Relaxed surfaces of In3Se4 (R-3m)

Miller indices refer to the conventional cell with roughly a = 4.1 Å, c = 41.5 Å. A slab's termination, or an adsorbate's site, needn't be the most stable one. Unless it was free, the lattice is the bulk crystal's, which may come from another functional.

A (0001) slab (In3Se4), relaxed in r2SCAN+rVV10:
7
Lattice="4.1456 0 0 -2.0728 3.5902 0 0 0 24.8156" pbc="T T F"
Se 0 0 7.16
In 2.073 1.197 8.309
Se 2.073 1.197 10.876
In 0 0 12.408
Se 0 2.393 13.94
In 0 2.393 16.507
Se 0 0 17.655
